Relaxed surfaces of TaW4 (I4/mmm)

Miller indices refer to the conventional cell with roughly a = 3.2 Å, c = 15.9 Å. A slab's termination, or an adsorbate's site, needn't be the most stable one. Unless it was free, the lattice is the bulk crystal's, which may come from another functional.

A (105) slab (6 Ta and 24 W atoms), relaxed in r2SCAN:
30
Lattice="3.1873 0 0 -1.5937 11.2952 0 0 0 26.2676" pbc="T T F"
W 0 4.492 7.528
Ta 1.594 6.808 7.474
W 0 0.018 7.583
W 1.594 2.287 7.585
W 0 9.125 7.585
W 0 2.264 9.722
Ta 1.594 4.568 9.745
W 1.594 9.052 9.738
W 1.594 0.033 9.757
W 0 6.85 9.75
W 0 0.002 11.98
Ta 1.594 2.302 12.015
W 0 4.604 12.039
W 1.593 6.818 12.007
W 0 9.078 12.01
W 1.593 9.046 14.229
Ta 1.594 0.052 14.253
W 0 2.352 14.288
W 1.593 4.572 14.258
W 0 6.831 14.261
W 0 0.09 16.545
W 1.593 2.321 16.51
W 0 4.597 16.529
W 1.593 6.799 16.517
Ta 0 9.081 16.523
W 1.594 0.067 18.682
W 0 2.336 18.684
W 1.594 4.524 18.683
W 1.594 9.157 18.739
Ta 0 6.841 18.794

A (110) slab (6 Ta and 24 W atoms), relaxed in r2SCAN:
30
Lattice="4.5075 0 0 -2.2538 8.0056 0 0 0 26.1688" pbc="T T F"
Ta 0 0 7.446
W 2.254 1.679 7.518
W 0 6.327 7.518
W 0 3.195 7.561
W 2.254 4.811 7.561
Ta 2.254 0 9.684
W 0 1.64 9.701
W 2.254 3.196 9.712
W 0 4.809 9.712
W 2.254 6.366 9.701
Ta 0 0 11.962
W 2.254 1.647 11.961
W 0 3.199 11.967
W 2.254 4.807 11.967
W 0 6.359 11.961
Ta 2.254 0 14.207
W 0 1.647 14.208
W 2.254 3.199 14.202
W 0 4.807 14.202
W 2.254 6.359 14.208
Ta 0 0 16.485
W 2.254 1.64 16.468
W 0 3.196 16.457
W 2.254 4.809 16.457
W 0 6.366 16.468
W 2.254 3.195 18.608
W 0 4.811 18.608
Ta 2.254 0 18.723
W 0 1.679 18.65
W 2.254 6.327 18.65

A (103) slab (6 Ta and 24 W atoms), relaxed in r2SCAN with the first 14 atoms held:
30
Lattice="3.1873 0 0 -1.5937 9.3245 0 0 0 30.7427" pbc="T T F"
W 1.594 0.042 11.804
W 1.594 7.167 12.347
W 0 5.023 12.923
Ta 1.594 2.788 13.444
W 0 0.552 13.965
W 0 7.733 14.541
W 1.594 5.533 15.083
W 0 3.389 15.659
Ta 1.594 1.153 16.18
W 1.594 8.242 16.701
W 0 6.098 17.277
W 1.594 3.899 17.82
W 0 1.755 18.396
Ta 0 8.844 18.917
W 0 8.238 7.659
Ta 1.594 6.087 7.984
W 0 3.832 8.544
W 1.594 1.731 9.069
W 1.594 8.811 9.608
W 0 6.64 10.195
Ta 1.594 4.422 10.703
W 0 2.195 11.204
W 1.594 6.615 19.47
W 0 4.478 20.013
W 1.594 2.282 20.516
W 0 0.087 21.137
Ta 0 7.166 21.716
W 1.594 4.91 22.128
W 0 2.795 22.656
W 1.594 0.782 23.074

A (107) slab (6 Ta and 24 W atoms), relaxed in r2SCAN:
30
Lattice="3.1873 0 0 -1.5937 13.7308 0 0 0 25.6706" pbc="T T F"
W 0 7.646 7.611
W 1.593 9.644 7.868
Ta -0.001 11.951 8.193
W 0 0.479 8.657
W 1.593 2.608 9.001
W 0 4.837 9.343
W 1.594 7.063 9.611
Ta 0 9.352 10.082
W 1.594 11.618 10.444
W 1.593 0.056 10.786
W 0 2.288 11.167
W 1.593 4.494 11.477
Ta 0 6.751 11.91
W 1.594 9.008 12.319
W 0 11.204 12.65
W 1.594 13.428 13.02
W 1.593 1.894 13.352
Ta 0 4.151 13.76
W 1.594 6.408 14.194
W 0 8.613 14.503
W 1.594 10.845 14.884
W 0 13.015 15.226
Ta 0 1.549 15.588
W 1.594 3.838 16.06
W 0 6.064 16.328
W 1.594 8.293 16.669
W 0 10.422 17.014
Ta 1.594 12.682 17.477
W 1.594 1.258 17.803
W 0 3.255 18.06

A (112) slab (6 Ta and 24 W atoms), relaxed in r2SCAN:
30
Lattice="4.5075 0 0 0 8.3168 0 0 0 27.4802" pbc="T T F"
W 0 4.137 7.705
W 2.254 5.546 8.004
Ta 0 7.152 8.349
W 2.254 0.411 8.812
W 0 1.868 9.231
W 2.254 3.393 9.563
W 0 4.918 10.057
Ta 2.254 6.495 10.48
W 0 8.072 10.919
W 2.254 1.239 11.338
W 0 2.787 11.795
W 2.254 4.281 12.205
Ta 0 5.878 12.673
W 2.254 7.465 13.104
W 0 0.636 13.526
W 2.254 2.184 13.954
W 0 3.671 14.376
Ta 2.254 5.259 14.807
W 0 6.856 15.275
W 2.254 0.033 15.685
W 0 1.581 16.142
W 2.254 3.065 16.561
Ta 0 4.642 17
W 2.254 6.218 17.423
W 0 7.744 17.917
W 2.254 0.952 18.249
W 0 2.409 18.668
Ta 2.254 3.984 19.131
W 0 5.591 19.476
W 2.254 7 19.775

A (215) slab (8 Ta and 32 W atoms), relaxed in r2SCAN:
40
Lattice="7.127 0 0 -3.5635 8.7629 0 0 0 24.0574" pbc="T T F"
Ta 1.347 1.066 7.562
W 3.509 2.946 7.606
W -1.513 4.623 7.666
W 0.646 6.356 7.682
W 2.783 8.008 7.654
Ta 5.706 1.73 8.718
W 0.704 3.522 8.742
W 2.839 5.219 8.782
W -2.153 6.985 8.794
W -0.013 8.695 8.773
W 0.722 0.539 10.072
Ta 2.863 2.322 10.052
W 5.005 4.112 10.07
W 0.021 5.831 10.094
W 2.151 7.596 10.081
W 4.996 1.11 11.364
Ta 0.008 2.903 11.362
W 2.145 4.695 11.357
W 4.283 6.406 11.377
W -0.706 8.166 11.354
W 2.132 1.681 12.7
Ta 4.269 3.474 12.696
W -0.72 5.266 12.693
W 1.419 6.973 12.703
W 3.557 8.733 12.681
W 4.255 0.545 13.963
W -0.728 2.264 13.988
Ta 1.414 4.054 14.005
W 3.554 5.837 13.985
W -1.439 7.543 13.976
W 1.437 1.157 15.275
W 3.572 2.855 15.315
Ta -1.43 4.646 15.339
W 0.726 6.444 15.284
W 2.866 8.154 15.264
W 3.63 0.02 16.376
W 5.789 1.753 16.392
W -2.071 7.131 16.403
W 0.768 3.43 16.451
Ta 2.93 5.31 16.496
